Relaxed point defects in InZr3N2 (P63/mmc)

Each is one defect in a periodic cell, named by the atoms that it adds and removes. Nearby atoms may have rearranged, and its site needn't be the most stable one. Unless it was free, the lattice is the bulk crystal's, which may come from another functional.

One In vacancy (In17N36Zr54, net moment 3.3 μB), relaxed in r2SCAN:
107
Lattice="-9.7733 0 0 4.8866 -8.4639 0 0 0 20.374" pbc="T T T"
Zr -1.627 -8.461 0.005
Zr 1.627 -8.461 0.005
Zr -3.254 -5.642 0.005
Zr 0 -5.643 0.009
Zr 3.254 -5.642 0.005
Zr -4.887 -2.821 0.022
Zr -1.627 -2.825 0.005
Zr 1.627 -2.825 0.005
Zr 0 0 0.004
N -3.255 -7.522 1.309
N 0 -7.518 1.32
N 3.255 -7.522 1.309
N -4.887 -4.721 1.336
N -1.624 -4.705 1.32
N 1.624 -4.705 1.32
N -6.532 -1.872 1.336
N -3.242 -1.872 1.336
N 0 -1.884 1.309
Zr -4.887 -6.582 2.598
Zr -1.639 -6.589 2.609
Zr 1.639 -6.589 2.609
Zr -6.52 -3.764 2.612
Zr -3.254 -3.764 2.612
Zr 0 -3.75 2.609
Zr -8.144 -0.941 2.598
Zr -4.887 -0.936 2.612
Zr -1.63 -0.941 2.598
In -3.298 -5.711 5.094
In 3.298 -5.711 5.094
In 0 -5.643 5.094
In -4.887 -2.821 5.094
In -1.59 -2.752 5.094
In 1.59 -2.752 5.094
In -6.595 -0.001 5.094
In -3.178 -0.001 5.094
Zr -4.887 -6.582 7.589
Zr -1.639 -6.589 7.578
Zr 1.639 -6.589 7.578
Zr -6.52 -3.764 7.575
Zr -3.254 -3.764 7.575
Zr 0 -3.75 7.578
Zr -8.144 -0.941 7.589
Zr -4.887 -0.936 7.575
Zr -1.63 -0.941 7.589
N -3.255 -7.522 8.878
N 0 -7.518 8.867
N 3.255 -7.522 8.878
N -4.887 -4.721 8.851
N -1.624 -4.705 8.867
N 1.624 -4.705 8.867
N -6.532 -1.872 8.851
N -3.242 -1.872 8.851
N 0 -1.884 8.878
Zr -1.627 -8.461 10.182
Zr 1.627 -8.461 10.182
Zr -3.254 -5.642 10.182
Zr 0 -5.643 10.178
Zr 3.254 -5.642 10.182
Zr -4.887 -2.821 10.165
Zr -1.627 -2.825 10.182
Zr 1.627 -2.825 10.182
Zr 0 0 10.183
N -4.887 -6.583 11.499
N -1.628 -6.582 11.492
N 1.628 -6.582 11.492
N -6.514 -3.761 11.495
N -3.259 -3.761 11.495
N 0 -3.763 11.492
N -8.144 -0.94 11.499
N -4.887 -0.942 11.495
N -1.629 -0.94 11.499
Zr -3.258 -7.524 12.79
Zr 0 -7.525 12.785
Zr 3.258 -7.524 12.79
Zr -4.887 -4.703 12.775
Zr -1.63 -4.702 12.785
Zr 1.63 -4.702 12.785
Zr -6.516 -1.88 12.775
Zr -3.257 -1.88 12.775
Zr 0 -1.881 12.79
In -3.258 -5.644 15.281
In 0 -5.643 15.281
In 3.258 -5.644 15.281
In -4.887 -2.821 15.281
In -1.628 -2.82 15.281
In 1.628 -2.82 15.281
In -6.517 0 15.281
In -3.256 0 15.281
In 0 0 15.281
Zr -3.258 -7.524 17.771
Zr 0 -7.525 17.776
Zr 3.258 -7.524 17.771
Zr -4.887 -4.703 17.786
Zr -1.63 -4.702 17.776
Zr 1.63 -4.702 17.776
Zr -6.516 -1.88 17.786
Zr -3.257 -1.88 17.786
Zr 0 -1.881 17.771
N -4.887 -6.583 19.062
N -1.628 -6.582 19.069
N 1.628 -6.582 19.069
N -6.514 -3.761 19.066
N -3.259 -3.761 19.066
N 0 -3.763 19.069
N -8.144 -0.94 19.062
N -4.887 -0.942 19.066
N -1.629 -0.94 19.062

One Zr vacancy (In18N36Zr53), relaxed in r2SCAN:
107
Lattice="-9.7733 0 0 4.8866 -8.4639 0 0 0 20.374" pbc="T T T"
Zr -4.887 -8.432 0.042
Zr -6.488 -5.658 0.042
Zr -3.285 -5.658 0.042
Zr 0 -5.644 0.025
Zr -8.143 -2.821 0.025
Zr -1.63 -2.821 0.025
N -3.185 -7.566 1.29
N 3.185 -7.566 1.29
N 0 -7.517 1.336
N -1.654 -4.716 1.328
N 1.654 -4.716 1.328
N -4.887 -4.618 1.29
N -6.521 -1.884 1.336
N -3.252 -1.884 1.336
N 0 -1.852 1.328
Zr -1.656 -6.61 2.57
Zr 1.656 -6.61 2.57
Zr -6.478 -3.772 2.57
Zr -3.295 -3.772 2.57
Zr 0 -3.762 2.582
Zr -8.134 -0.903 2.57
Zr -4.887 -0.94 2.618
Zr -1.639 -0.903 2.57
In -4.887 -8.461 5.066
In -1.641 -8.457 5.085
In 1.641 -8.457 5.085
In -6.513 -5.644 5.066
In -3.26 -5.644 5.066
In 0 -5.644 5.074
In -8.143 -2.82 5.074
In -4.887 -2.835 5.085
In -1.63 -2.82 5.074
Zr 0 -3.762 7.55
Zr -4.887 -6.583 7.592
Zr -1.628 -6.583 7.584
Zr 1.628 -6.583 7.584
Zr -6.516 -3.761 7.584
Zr -3.257 -3.761 7.584
Zr -8.144 -0.941 7.584
Zr -4.887 -0.94 7.561
Zr -1.629 -0.941 7.584
N -3.255 -7.525 8.87
N 0 -7.523 8.873
N 3.255 -7.525 8.87
N -4.887 -4.699 8.87
N -1.626 -4.701 8.873
N 1.626 -4.701 8.873
N -6.516 -1.881 8.873
N -3.258 -1.881 8.873
N 0 -1.884 8.873
Zr -3.258 -5.643 10.187
Zr 0 -5.64 10.185
Zr 3.258 -5.643 10.187
Zr -4.887 -2.819 10.184
Zr -1.626 -2.823 10.185
Zr 1.626 -2.823 10.185
Zr -6.513 -0.001 10.184
Zr -3.26 -0.001 10.184
Zr 0 0 10.187
N -4.887 -6.583 11.499
N -1.626 -6.583 11.497
N 1.626 -6.583 11.497
N -6.517 -3.759 11.497
N -3.256 -3.759 11.497
N 0 -3.762 11.493
N -8.143 -0.943 11.497
N -4.887 -0.94 11.495
N -1.63 -0.943 11.497
Zr -3.257 -7.524 12.786
Zr 0 -7.525 12.797
Zr 3.257 -7.524 12.786
Zr -4.887 -4.701 12.786
Zr -1.628 -4.702 12.791
Zr 1.628 -4.702 12.791
Zr -6.514 -1.88 12.797
Zr -3.259 -1.88 12.797
Zr 0 -1.882 12.791
In -4.887 -8.46 15.284
In -1.637 -8.459 15.288
In 1.637 -8.459 15.288
In -6.512 -5.644 15.284
In -3.261 -5.644 15.284
In 0 -5.639 15.284
In -4.887 -2.831 15.288
In -1.626 -2.823 15.284
In 1.626 -2.823 15.284
Zr -3.269 -7.517 17.794
Zr 0 -7.512 17.777
Zr 3.269 -7.517 17.794
Zr -4.887 -4.715 17.794
Zr -1.636 -4.707 17.784
Zr 1.636 -4.707 17.784
Zr -6.525 -1.886 17.777
Zr -3.248 -1.886 17.777
Zr 0 -1.872 17.784
N 0 -3.762 19.048
N -4.887 -0.94 19.014
N -4.887 -6.583 19.072
N -1.631 -6.579 19.066
N 1.631 -6.579 19.066
N -6.518 -3.765 19.066
N -3.255 -3.765 19.066
N -8.148 -0.941 19.066
N -1.625 -0.941 19.066
Zr -4.887 -2.791 20.322
Zr -6.49 -0.015 20.322
Zr -3.284 -0.015 20.322
